Relaxed surfaces of AlW3N5 (Pmn21)

Miller indices refer to the conventional cell with roughly a = 2.9 Å, b = 12.7 Å, c = 5.0 Å. A slab's termination, or an adsorbate's site, needn't be the most stable one. Unless it was free, the lattice is the bulk crystal's, which may come from another functional.

A (010) slab (4 Al, 20 N and 12 W atoms), relaxed in r2SCAN with the first 12 atoms held:
36
Lattice="5.7292 0 0 2.8465 4.972 0 0 0 27.6897" pbc="T T F"
Al 2.904 0.023 12.275
Al 1.463 2.509 12.275
N 1.418 0.822 13.573
N 5.706 3.308 13.573
N 4.136 0.737 13.686
N 2.694 3.223 13.686
W 5.617 1.596 14.791
W 4.175 4.082 14.791
W 2.776 1.61 14.951
W 7.064 4.096 14.951
N 1.327 0.769 16.249
N 5.615 3.255 16.249
Al 0.09 0.052 7.659
N 5.824 1.67 8.496
N 4.343 4.225 8.496
N 7.323 4.246 8.58
N 3.026 1.754 8.743
W 5.837 3.384 9.648
W 1.587 0.92 9.77
W 4.421 0.933 9.912
W 3.006 3.374 9.912
N 5.922 1.802 10.992
N 4.506 4.244 10.992
N 7.169 4.157 11.133
N 2.906 1.685 11.226
N 4.214 0.769 16.328
N 2.761 3.275 16.328
W 2.742 1.59 17.723
W 5.661 1.595 17.683
W 4.197 4.121 17.683
W 7.059 4.093 17.849
N 1.332 0.772 18.875
N 4.214 0.843 18.999
N 2.825 3.238 18.999
N 5.58 3.235 18.975
Al 4.212 2.442 19.992

A (010) slab (2 Al, 10 N and 6 W atoms), relaxed in r2SCAN with the first 7 atoms held:
18
Lattice="2.8736 0 0 0 4.9564 0 0 0 26.3915" pbc="T T F"
N 1.437 1.086 10.992
N 0 3.349 11.178
Al 1.437 2.524 12.275
N 0 1.639 13.573
N 1.437 3.947 13.686
W 1.437 0.703 14.791
W 0 3.209 14.951
Al 0 0.023 7.442
N 1.437 0.884 8.436
N 0 3.532 8.619
W 0 1.829 9.703
W 1.437 4.304 9.923
N 0 1.514 16.219
N 1.437 4.058 16.269
W 1.437 0.727 17.726
W 0 3.202 17.814
N 0 1.542 18.874
N 1.437 4.026 18.9

A (021) slab (12 Al, 60 N and 36 W atoms), relaxed in r2SCAN with the first 40 atoms held:
108
Lattice="5.7473 0 0 0 16.3082 0 0 0 26.547" pbc="T T F"
N 1.437 5.481 11.306
N 4.31 5.481 11.306
N 0 9.125 11.505
N 2.874 9.125 11.505
W 0 1.206 11.696
W 2.874 1.206 11.696
W 1.437 7.529 11.715
W 4.31 7.529 11.715
N 1.437 12.627 11.863
N 4.31 12.627 11.863
N 1.437 16.04 11.889
N 4.31 16.04 11.889
W 0 11.174 12.045
W 2.874 11.174 12.045
N 0 3.095 12.435
N 2.874 3.095 12.435
Al 0 4.988 12.797
Al 2.874 4.988 12.797
N 0 6.974 13.07
N 2.874 6.974 13.07
N 1.437 10.555 13.531
N 4.31 10.555 13.531
N 0 0.959 13.799
N 2.874 0.959 13.799
W 1.437 2.523 13.808
W 4.31 2.523 13.808
W 0 8.892 13.757
W 2.874 8.892 13.757
Al 1.437 15.895 13.811
Al 4.31 15.895 13.811
W 1.437 12.79 13.894
W 4.31 12.79 13.894
N 0 14.327 13.897
N 2.874 14.327 13.897
N 1.437 4.618 14.119
N 4.31 4.618 14.119
N 1.437 8.494 15.241
N 4.31 8.494 15.241
N 0 12.137 15.44
N 2.874 12.137 15.44
N 4.31 14.655 6.36
N 1.437 13.613 7.293
N 4.31 2.658 7.463
N 0.015 6.023 7.694
N 2.859 6.023 7.694
W 2.983 14.619 7.66
W 5.638 14.619 7.66
W 4.31 4.488 7.858
W 1.437 4.573 7.877
N 1.437 9.464 7.922
N 4.31 9.467 7.921
W 0.003 8.103 8.134
W 2.871 8.103 8.134
N 0.049 0.112 8.44
N 2.824 0.112 8.44
Al 2.931 2.078 8.858
Al 5.69 2.078 8.858
N 0.02 3.981 9.227
N 2.853 3.981 9.227
N 1.437 7.534 9.609
N 4.31 7.53 9.609
W 2.878 5.889 9.833
W 5.743 5.889 9.833
N 0.004 14.203 9.764
N 2.869 14.203 9.764
W 4.31 15.832 9.847
W 1.437 9.766 9.923
W 4.31 9.764 9.923
N 0.004 11.354 9.923
N 2.869 11.354 9.923
W 1.437 15.831 9.891
Al 1.437 12.887 9.999
Al 4.31 12.916 9.989
N 1.437 1.585 10.167
N 4.31 1.592 10.169
W 0 4.168 15.625
W 2.874 4.168 15.625
W 1.437 10.557 15.677
W 4.31 10.553 15.672
N 1.437 2.702 15.809
N 4.31 2.702 15.809
N 1.437 15.664 15.767
N 4.31 15.66 15.794
W 2.879 14.178 15.979
W 5.742 14.178 15.979
N 0 6.089 16.25
N 2.874 6.089 16.25
Al 0.001 8.02 16.862
Al 2.873 8.02 16.862
N 2.884 10.038 17.043
N 5.737 10.038 17.043
N 1.437 13.733 17.427
N 4.31 13.644 17.52
Al 1.437 2.485 17.649
Al 4.31 2.478 17.647
W 1.437 5.633 17.596
W 4.31 5.633 17.595
W 0.055 11.961 17.725
W 2.818 11.961 17.725
W 1.437 15.897 17.69
W 4.31 15.878 17.717
N 0 3.999 17.822
N 2.873 3.999 17.822
N 2.877 1.078 17.948
N 5.744 1.078 17.948
N 1.437 7.436 18.003
N 4.31 7.436 18.003
N 1.437 11.588 18.958

A (011) slab (12 Al, 60 N and 36 W atoms), relaxed in r2SCAN with the first 36 atoms held:
108
Lattice="5.7473 0 0 0 13.8658 0 0 0 27.8708" pbc="T T F"
W 0 5.778 11.999
W 2.874 5.778 11.999
N 1.437 13.162 12.236
N 4.31 13.162 12.236
N 1.437 7.436 12.254
N 4.31 7.436 12.254
W 0 0.765 12.47
W 2.874 0.765 12.47
W 1.437 9.477 13.237
W 4.31 9.477 13.237
N 1.437 4.975 13.309
N 4.31 4.975 13.309
N 0 2.366 13.715
N 2.874 2.366 13.715
N 0 10.949 13.676
N 2.874 10.949 13.676
Al 1.437 12.478 14.038
Al 4.31 12.478 14.038
W 1.437 6.822 14.283
W 4.31 6.822 14.283
N 0 13.797 14.416
N 2.874 13.797 14.416
N 0 8.412 14.534
N 2.874 8.412 14.534
Al 0 4.078 14.599
Al 2.874 4.078 14.599
W 1.437 1.428 14.869
W 4.31 1.428 14.869
N 0 5.905 15.424
N 2.874 5.905 15.424
W 0 10.223 15.634
W 2.874 10.223 15.634
N 1.437 3.349 15.762
N 4.31 3.349 15.762
N 1.437 11.668 15.872
N 4.31 11.668 15.872
N 1.437 13.342 6.565
N 4.31 12.017 7.169
W 0 4.271 7.485
W 2.874 4.271 7.485
N 1.437 5.756 7.7
N 4.31 5.754 7.7
W 0.103 12.92 7.797
W 2.77 12.92 7.797
N 1.437 3.24 8.627
N 4.31 3.241 8.629
W 1.437 7.667 8.697
W 4.31 7.664 8.695
N 2.906 0.59 9.029
N 5.715 0.59 9.029
N 2.878 9.213 9.005
N 5.743 9.213 9.005
Al 1.437 10.696 9.531
Al 4.31 10.66 9.531
W 1.437 5.053 9.673
W 4.31 5.052 9.673
N 2.881 11.978 9.716
N 5.74 11.978 9.716
Al 2.875 2.343 9.942
Al 5.746 2.343 9.942
N 0 6.628 9.93
N 2.873 6.628 9.93
W 1.437 13.516 10.228
W 4.31 13.503 10.26
N 0 4.134 10.81
N 2.874 4.134 10.81
W 0 8.457 10.991
W 2.873 8.457 10.991
N 1.437 1.565 11.085
N 4.31 1.563 11.1
N 1.437 9.901 11.26
N 4.31 9.901 11.264
W 0.001 7.576 16.65
W 2.873 7.576 16.65
N 4.31 1.053 16.827
N 1.437 1.041 16.894
N 1.437 9.236 16.907
N 4.31 9.227 16.909
W 0.006 2.499 17.078
W 2.867 2.499 17.078
N 1.437 6.782 17.936
N 4.31 6.777 17.932
W 1.437 11.205 17.869
W 4.31 11.199 17.889
N 0.004 4.17 18.23
N 2.869 4.17 18.23
N 2.929 12.741 18.386
N 5.692 12.741 18.386
Al 4.31 0.324 18.494
Al 1.437 0.367 18.783
W 1.437 8.56 18.995
W 4.31 8.553 18.996
N 2.895 1.736 19.124
N 5.726 1.736 19.124
N 0.015 10.227 19.171
N 2.859 10.227 19.171
W 1.437 3.349 19.382
W 4.31 3.334 19.379
Al 2.875 5.823 19.422
Al 5.746 5.823 19.422
N 2.877 7.651 19.987
N 5.743 7.651 19.987
N 1.437 4.925 20.325
N 4.31 4.918 20.316
W 0.032 11.942 20.272
W 2.841 11.942 20.272
N 1.437 13.274 20.523
N 4.31 11.948 21.466

A (031) slab (8 Al, 40 N and 24 W atoms), relaxed in r2SCAN with the first 29 atoms held:
72
Lattice="2.8736 0 0 0 19.7177 0 0 0 27.1069" pbc="T T F"
W 0 7.557 11.094
N 1.437 17.527 11.179
W 1.437 15.412 11.293
N 1.437 1.831 11.505
W 1.437 3.919 11.497
N 0 13.877 11.596
Al 1.437 12.535 11.881
N 0 11.015 12.279
W 1.437 9.509 12.583
N 1.437 7.247 12.673
W 0 17.437 12.741
N 0 3.645 12.936
Al 0 1.645 13.065
N 0 19.436 13.089
W 0 5.662 13.227
N 1.437 16.031 13.224
N 1.437 12.682 13.88
N 0 9.178 14.228
W 0 11.294 14.349
N 1.437 1.547 14.434
W 1.437 19.15 14.548
N 1.437 5.568 14.76
W 1.437 7.657 14.752
N 0 17.615 14.851
Al 1.437 16.273 15.136
N 0 14.753 15.534
W 1.437 13.247 15.838
N 1.437 10.984 15.928
W 0 1.457 15.996
N 1.437 5.038 7.384
N 0 1.598 7.896
W 0 3.736 7.858
N 1.437 13.461 7.927
N 0 10.019 8.153
W 1.437 11.599 8.248
W 1.437 0.145 8.428
N 1.437 18.03 8.358
Al 1.437 8.83 8.734
N 0 7.299 8.975
W 1.437 5.739 9.284
N 1.437 3.501 9.422
W 0 13.649 9.438
Al 0 17.619 9.651
N 0 15.666 9.822
N 0 19.685 9.851
W 0 1.962 9.995
N 1.437 12.188 10.034
N 1.437 8.963 10.634
N 0 5.436 10.945
N 0 7.384 16.177
Al 0 5.365 16.254
N 0 3.451 16.402
W 0 9.387 16.419
N 1.437 0.042 16.464
N 1.437 16.426 17.125
N 0 12.885 17.493
N 1.437 5.353 17.618
W 0 15.008 17.618
W 1.437 3.21 17.878
N 1.437 9.234 17.985
W 1.437 11.346 18.037
N 0 1.629 18.204
Al 1.437 0.171 18.313
W 1.437 17.042 18.946
N 0 18.539 18.889
W 0 5.461 19.206
Al 0 8.919 19.215
N 1.437 14.82 19.212
N 0 11.007 19.492
W 0 13.127 19.591
N 0 7.191 19.776
N 1.437 4.349 19.867
